Relaxed surfaces of GeSeGa2 (P-4m2)

Miller indices refer to the conventional cell with roughly a = 4.0 Å, c = 5.7 Å. A slab's termination, or an adsorbate's site, needn't be the most stable one. Unless it was free, the lattice is the bulk crystal's, which may come from another functional.

A (112) slab (14 Ga, 7 Ge and 7 Se atoms), relaxed in r2SCAN+rVV10:
28
Lattice="5.8113 0 0 0 8.0428 0 0 0 26.2011" pbc="T T F"
Ge 3.121 5.833 6.552
Se 2.885 1.799 7.091
Ga 1.741 4.038 7.51
Ga 1.842 7.658 7.5
Ga 4.231 5.732 8.787
Ge 5.72 3.843 9.054
Se 5.716 7.815 9.093
Ga 4.287 1.906 9.167
Ga 1.358 3.659 10.989
Se 2.835 5.75 11.044
Ge 2.836 1.744 11.095
Ga 1.392 7.857 11.222
Ga 4.26 1.559 13.025
Se 5.725 3.666 13.101
Ge 5.717 7.688 13.101
Ga 4.26 5.774 13.176
Ga 1.392 7.519 14.979
Ge 2.836 5.588 15.106
Se 2.835 1.582 15.157
Ga 1.358 3.674 15.212
Ga 4.287 5.426 17.034
Ge 5.72 3.49 17.147
Se 5.716 7.56 17.108
Ga 4.231 1.6 17.414
Ga 1.741 3.295 18.691
Ga 1.842 7.717 18.701
Se 2.885 5.533 19.11
Ge 3.121 1.499 19.649

A (113) slab (28 Ga, 14 Ge and 14 Se atoms), relaxed in r2SCAN+rVV10 with the first 22 atoms held:
56
Lattice="10.7398 0 0 -3.1445 11.1892 0 0 0 24.878" pbc="T T F"
Ga 6.684 0.369 10.608
Ga 5.112 5.964 10.608
Ge 7.329 5.078 10.876
Ge 5.757 10.673 10.876
Ga 10.333 1.395 11.145
Ga 8.76 6.989 11.145
Se 1.959 0.551 11.658
Se 0.387 6.145 11.658
Ga 3.54 2.504 12.17
Ga 1.968 8.099 12.17
Ge 5.757 1.618 12.439
Ge 4.185 7.213 12.439
Ga 7.188 3.529 12.708
Ga 5.616 9.124 12.708
Se 9.555 2.685 13.22
Se 7.982 8.28 13.22
Ga 0.395 4.638 13.733
Ga -1.177 10.233 13.733
Ge 2.613 3.752 14.002
Ge 1.04 9.347 14.002
Ga 5.616 0.069 14.27
Ga 4.044 5.664 14.27
Se 6.504 10.786 6.918
Ge 2.934 0.497 7.26
Ge 1.475 6.114 7.266
Ga 0.583 1.075 7.731
Ga -0.413 7.352 8.037
Se 6.543 1.758 8.491
Ga 4.112 2.171 8.532
Se 5.055 7.403 8.491
Ga 2.681 7.805 8.531
Ga 6.503 9.468 8.906
Ge -0.262 2.865 9.179
Ga 8.14 3.425 9.336
Ge -1.968 8.587 9.335
Ga -0.449 10.515 9.432
Ga 1.079 4.894 9.456
Se 3.452 4.032 10.1
Se 1.932 9.616 10.079
Se 6.454 4.871 14.759
Se 4.867 10.447 14.818
Ga 9.585 1.222 15.424
Ga 8.024 6.881 15.441
Ga 2.737 1.919 15.536
Ge -0.421 6.01 15.543
Ge 1.053 0.207 15.703
Ga 1.079 7.927 15.975
Ga 6.77 2.947 16.297
Se 4.967 1.318 16.402
Se 3.388 6.927 16.382
Ga 5.257 8.494 16.396
Ga -1.115 4.143 16.83
Ga -1.846 9.429 17.149
Ge 8.635 2.113 17.606
Ge 7.189 7.71 17.616
Se 0.369 9.086 17.941

A (001) slab (12 Ga, 6 Ge and 6 Se atoms), relaxed in r2SCAN+rVV10:
24
Lattice="5.8113 0 0 0 5.8113 0 0 0 30.6204" pbc="T T F"
Se 2.906 0 6.852
Ga 4.061 1.155 8.554
Ga 1.751 4.656 8.554
Ge 0 0 9.722
Ge 2.906 2.906 9.722
Ga 1.411 1.495 10.984
Ga 4.401 4.316 10.984
Se 2.906 0 12.506
Se 0 2.906 12.554
Ga 4.332 1.426 14.064
Ga 1.479 4.385 14.064
Ge 0 0 15.31
Ge 2.906 2.906 15.31
Ga 1.426 1.479 16.557
Ga 4.385 4.332 16.557
Se 2.906 0 18.067
Se 0 2.906 18.115
Ga 4.316 1.411 19.637
Ga 1.495 4.401 19.637
Ge 0 0 20.898
Ge 2.906 2.906 20.898
Ga 1.155 1.751 22.066
Ga 4.656 4.061 22.066
Se 0 2.906 23.768

A (101) slab (10 Ga, 5 Ge and 5 Se atoms), relaxed in r2SCAN+rVV10 with the first 7 atoms held:
20
Lattice="4.1092 0 0 0 6.9138 0 0 0 28.0706" pbc="T T F"
Ga 0 2.249 11.187
Ge 0 2.029 13.579
Se 2.055 5.486 13.579
Ga 2.055 3.031 14.32
Ga 0 6.72 14.491
Se 2.055 3.044 16.884
Ge 0 6.501 16.884
Se 2.055 2.25 6.903
Ga 0 3.427 7.632
Ge 0 5.788 7.807
Ga 2.055 0.096 8.104
Ge 0 4.507 10.15
Se 2.055 0.876 10.468
Ga 2.055 5.347 11.12
Ga 2.055 0.627 17.598
Ga 0 4.279 17.887
Se 2.055 0.833 20.057
Ge 0 4.055 20.342
Ga 2.055 5.316 20.39
Ga 0 1.739 21.571
